Relaxed structures: Pnma IrGe(101) on P63/mmc Ru(10-10)

2 cells of IrGe(101) on 5 of Ru(10-10), with [010] along [2-423]; the film is strained by +0.7% and −3.8% in the plane and +1.5% along its normal. The learned potential PET-MAD placed the film on the substrate, for up to three pairs of terminations. DFT then relaxed up to 6 Å on each side of the interface, with the rest of the substrate held and the rest of the film rigid, and the same atoms of each slab alone.

The interface (24 Ge, 24 Ir and 50 Ru atoms), relaxed in r2SCAN+rVV10:
98
Lattice="-5.3983 4.2669 0 -2.6992 -8.5338 0 0 0 38.4" pbc="T T F"
Ru -5.397 -5.338 7.7
Ru -2.698 -5.338 7.7
Ru -5.397 -1.071 7.7
Ru -2.698 -1.071 7.7
Ru -5.397 3.196 7.7
Ru -6.746 -3.204 8.361
Ru -4.047 -3.204 8.361
Ru -1.348 -3.204 8.361
Ru -4.047 1.063 8.361
Ru -1.348 1.063 8.361
Ru -4.05 -5.335 9.885
Ru -6.749 -1.068 9.885
Ru -4.05 -1.068 9.885
Ru -1.35 -1.068 9.885
Ru -4.05 3.199 9.885
Ru -2.699 -7.469 10.655
Ru -5.399 -3.202 10.655
Ru -2.699 -3.202 10.655
Ru -5.399 1.065 10.655
Ru -2.699 1.065 10.655
Ru -5.399 -5.334 12.239
Ru -2.7 -5.334 12.239
Ru -5.399 -1.067 12.239
Ru -2.7 -1.067 12.239
Ru -5.399 3.2 12.239
Ru -6.759 -3.209 13.002
Ru -4.053 -3.204 12.992
Ru -1.352 -3.192 12.999
Ru -4.043 1.074 13.008
Ru -1.351 1.066 13.021
Ru -4.049 -5.343 14.587
Ru -6.759 -1.074 14.554
Ru -4.035 -1.06 14.571
Ru -1.363 -1.055 14.62
Ru -4.078 3.206 14.6
Ru -5.417 -3.223 15.28
Ru -2.712 -3.188 15.319
Ru -5.4 1.066 15.319
Ru -2.713 -7.456 15.359
Ru -2.708 1.087 15.378
Ru -5.407 -1.116 16.761
Ru -2.73 -5.341 16.861
Ru -2.716 -1.019 16.907
Ru -5.423 3.251 16.912
Ru -5.418 -5.302 16.961
Ru -1.335 -3.267 17.547
Ru -4.066 -3.217 17.532
Ru -4.108 1.11 17.617
Ru -6.717 -3.176 17.692
Ru -4.072 -7.425 17.764
Ge -5.681 -0.793 19.149
Ir -3.784 -5.109 19.297
Ge -2.708 -2.517 19.391
Ge -3.224 2.418 19.603
Ir -3.24 -0.166 19.766
Ge -0.737 -0.25 19.776
Ir -5.62 1.666 19.899
Ir -7.269 -2.598 19.977
Ir -4.413 -7.058 21.52
Ir -7.019 -5.058 21.586
Ir -5.694 -0.789 21.618
Ge -5.485 -3.206 21.73
Ir -3.104 -2.873 21.674
Ge -2.771 -5.243 21.783
Ge -3.237 -0.393 22.312
Ge -5.922 1.64 22.385
Ge -0.547 0.085 23.31
Ge -3.212 2.193 23.378
Ge -6.391 -1.503 23.95
Ge -3.739 -3.651 24.018
Ir -3.453 -6.081 24.093
Ir -6.218 -3.929 24.089
Ir -2.115 -1.748 24.056
Ir -4.764 0.329 24.111
Ir -2.019 -4.336 25.812
Ir -4.718 -2.203 25.812
Ir -0.656 -0.05 25.846
Ir -3.355 2.083 25.846
Ge -3.106 -0.342 25.973
Ge -5.805 1.791 25.973
Ge -3.578 -6.167 26.584
Ge -6.278 -4.033 26.584
Ge -3.578 -3.548 27.565
Ge -6.277 -1.415 27.565
Ge -1.338 -0.815 28.217
Ge -4.037 1.319 28.217
Ir -2.415 -7.482 28.347
Ir -5.114 -5.349 28.347
Ir -1.126 -3.271 28.262
Ir -3.825 -1.137 28.262
Ir -2.312 0.678 29.895
Ir -5.011 2.811 29.895
Ir -3.609 -3.541 30.025
Ir -6.308 -1.407 30.025
Ge -3.423 -6.025 30.235
Ge -6.122 -3.892 30.235
Ge -1.141 -3.218 30.72
Ge -3.84 -1.085 30.72

The strained slab of Pnma IrGe(101) alone (24 Ge and 24 Ir atoms), relaxed in r2SCAN+rVV10:
48
Lattice="-5.3983 4.2669 0 -2.6992 -8.5338 0 0 0 25.6" pbc="T T F"
Ge -5.715 -0.756 7.018
Ge -3.198 -3.055 7.071
Ge -0.738 -0.097 7.393
Ge -3.598 1.872 7.646
Ir -3.198 -0.603 7.697
Ir -6.183 1.693 7.706
Ir -7.235 -2.551 7.861
Ir -4.697 -4.783 7.991
Ir -1.71 1.241 9.366
Ir -4.613 3.467 9.391
Ge -2.841 -5.353 9.53
Ir -3.161 -2.9 9.539
Ir -5.7 -0.741 9.46
Ge -5.637 -3.225 9.579
Ge -3.304 -0.484 10.172
Ge -6.091 1.617 10.169
Ge -3.283 2.193 11.13
Ge -0.651 -0.006 11.222
Ge -3.828 -3.697 11.814
Ge -6.454 -1.49 11.793
Ir -3.507 -6.121 11.887
Ir -6.311 -3.941 11.9
Ir -4.841 0.367 11.939
Ir -2.196 -1.817 11.981
Ir -2.114 -4.366 13.646
Ir -4.813 -2.233 13.646
Ir -0.751 -0.08 13.68
Ir -3.45 2.053 13.68
Ge -3.202 -0.372 13.807
Ge -5.901 1.761 13.807
Ge -3.674 -6.197 14.418
Ge -6.373 -4.063 14.418
Ge -3.674 -3.578 15.399
Ge -6.373 -1.445 15.399
Ir -1.222 -3.301 16.096
Ir -3.921 -1.167 16.096
Ge -1.434 -0.845 16.051
Ge -4.133 1.289 16.051
Ir -2.511 -7.512 16.181
Ir -5.21 -5.379 16.181
Ir -2.408 0.648 17.729
Ir -5.107 2.781 17.729
Ir -3.704 -3.571 17.859
Ir -6.404 -1.437 17.859
Ge -3.518 -6.055 18.07
Ge -6.217 -3.922 18.07
Ge -1.236 -3.248 18.554
Ge -3.935 -1.115 18.554
